Relaxed crystal structures

Mg2Si2As3P (C2), relaxed in r2SCANh:
{"group": "C2", "cell": {"a": 11.992, "b": 5.875, "c": 5.839, "beta": 118.57}, "sites": [["Mg", "4c", 0.1212, 0, 0.8648], ["Si", "4c", 0.123, 0.488, 0.3784], ["As", "2a", 0, 0.7032, 0], ["As", "4c", 0.2501, 0.741, 0.7146], ["P", "2b", 0, 0.2854, 0.5]]}

ZnIn2SnP4 (I-42m), relaxed in r2SCANh:
{"group": "I-42m", "cell": {"a": 5.769, "c": 11.558}, "sites": [["Zn", "2a", 0, 0, 0], ["In", "4d", 0, 0.5, 0.25], ["Sn", "2b", 0, 0, 0.5], ["P", "8i", 0.2411, 0.2411, 0.1191]]}

Mg2Sn2AsP3 (C2), relaxed in r2SCANh:
{"group": "C2", "cell": {"a": 12.98, "b": 5.923, "c": 5.955, "beta": 117.11}, "sites": [["Mg", "4c", 0.1288, 0, 0.8709], ["Sn", "4c", 0.1259, 0.4898, 0.3793], ["As", "2a", 0, 0.7465, 0], ["P", "2b", 0, 0.2473, 0.5], ["P", "4c", 0.2497, 0.2423, 0.2565]]}

Zn2SnGeP4 (I-4), relaxed in r2SCANh:
{"group": "I-4", "cell": {"a": 5.546, "c": 11.012}, "sites": [["Zn", "2a", 0, 0, 0], ["Zn", "2c", 0, 0.5, 0.25], ["Sn", "2b", 0, 0, 0.5], ["Ge", "2d", 0, 0.5, 0.75], ["P", "8g", 0.235, 0.2433, 0.8694]]}

CuIn3P2Te2 (P-4m2), relaxed in r2SCANh:
{"group": "P-4m2", "cell": {"a": 4.277, "c": 12.15}, "sites": [["Cu", "1a", 0, 0, 0], ["In", "1d", 0, 0, 0.5], ["In", "2f", 0.5, 0.5, 0.2645], ["P", "2g", 0, 0.5, 0.3821], ["Te", "2g", 0, 0.5, 0.8828]]}

ZnIn2SnP4 (I-4), relaxed in r2SCANh:
{"group": "I-4", "cell": {"a": 5.773, "c": 11.526}, "sites": [["Zn", "2a", 0, 0, 0], ["In", "2b", 0, 0, 0.5], ["Sn", "2c", 0, 0.5, 0.25], ["In", "2d", 0, 0.5, 0.75], ["P", "8g", 0.2353, 0.2409, 0.12]]}
